Relaxed structures from a DFT study of the etch step COF2(g) → COF (on 1 Al and 1 N) + F (on 1 Al) (COF2 breaking its C-F bond) on bare AlN(10-10)

They can include metastable forms, forms that only their symmetry keeps from distorting, and reference structures, such as a clean host or a free molecule. Many lattices were held, and may come from another functional. Learned potentials proposed many of the starting structures, and made any amorphous part.

A slab (48 Al, 1 C, 2 F, 48 N and 1 O atoms), relaxed in r2SCAN+rVV10 with the first 48 atoms held:
100
Lattice="10.556 0 0 -4.6852 8.7729 0 0 0 25" pbc="T T F"
N 8.3 0.931 6.001
N 0.482 2.393 6
N 3.22 3.856 6
N 5.958 5.318 6
N -1.861 6.78 6
N 0.877 8.242 6
Al 1.306 0.851 6.201
Al 4.044 2.313 6.201
Al 6.782 3.775 6.202
Al -1.037 5.237 6.201
Al 1.701 6.699 6.201
Al 4.439 8.161 6.201
Al 6.656 0.716 6.763
N 3.024 0.928 6.84
Al -1.162 2.178 6.763
N 5.762 2.39 6.84
Al 1.576 3.64 6.763
N -2.057 3.853 6.84
Al 4.313 5.102 6.763
N 0.681 5.315 6.84
Al -3.505 6.564 6.763
N 3.419 6.777 6.84
Al -0.767 8.026 6.763
N -4.399 8.239 6.84
N 6.92 0.221 8.64
N -0.898 1.683 8.64
N 1.84 3.146 8.64
N 4.577 4.608 8.64
N -3.241 6.07 8.64
N -0.503 7.532 8.64
Al -0.009 0.019 8.68
Al 2.728 1.482 8.68
Al 5.466 2.944 8.681
Al -2.352 4.406 8.681
Al 0.386 5.868 8.68
Al 3.124 7.33 8.68
Al 5.277 0.003 9.512
N 1.644 0.218 9.535
Al 8.015 1.465 9.512
N 4.381 1.68 9.535
Al 0.197 2.927 9.512
N 7.119 3.143 9.536
Al 2.934 4.389 9.512
N -0.699 4.605 9.535
Al 5.673 5.851 9.512
N 2.039 6.067 9.535
Al -2.146 7.314 9.512
N 4.777 7.529 9.535
Al 1.364 0.74 11.329
N 8.29 0.962 11.325
Al 4.113 2.214 11.329
N 0.47 2.415 11.322
N 3.193 3.882 11.33
Al -0.979 5.129 11.335
N 5.954 5.33 11.326
Al 1.759 6.579 11.348
N -1.866 6.794 11.309
Al 4.484 8.045 11.327
N 0.866 8.253 11.327
Al 6.851 3.658 11.35
Al 6.637 0.745 12.183
N 3.026 0.945 12.163
Al -1.166 2.221 12.21
N 5.753 2.417 12.22
Al 1.532 3.668 12.22
N -2.056 3.898 12.246
Al 4.298 5.136 12.182
Al -3.5 6.589 12.189
N 3.401 6.8 12.218
Al -0.796 8.049 12.187
N 6.146 8.236 12.157
N 0.639 5.347 12.25
N 6.936 0.195 14.029
Al 2.864 1.462 13.969
N 9.652 1.591 13.977
N 1.892 3.1 13.997
N 4.589 4.578 14.024
N -3.207 6.124 14.028
N -0.574 7.569 14.03
Al 5.799 8.655 13.958
Al 5.502 2.917 14.1
Al 8.196 4.411 14.073
Al 0.384 5.934 14.064
Al 3.133 7.285 14.1
Al 2.856 4.499 14.645
Al 5.22 0.105 14.676
Al 7.967 1.59 14.651
Al 5.638 5.939 14.673
N 1.52 0.436 14.775
N 4.424 1.662 14.858
Al 0.599 2.127 14.914
N 7.156 3.15 14.858
N -0.709 4.67 14.944
N 2.015 6.044 14.85
N 4.78 7.464 14.852
Al -2.269 7.532 14.959
C -0.301 4.231 16.088
O 0.085 3.047 16.386
F -2.069 7.089 16.552
F -0.172 5.06 17.115
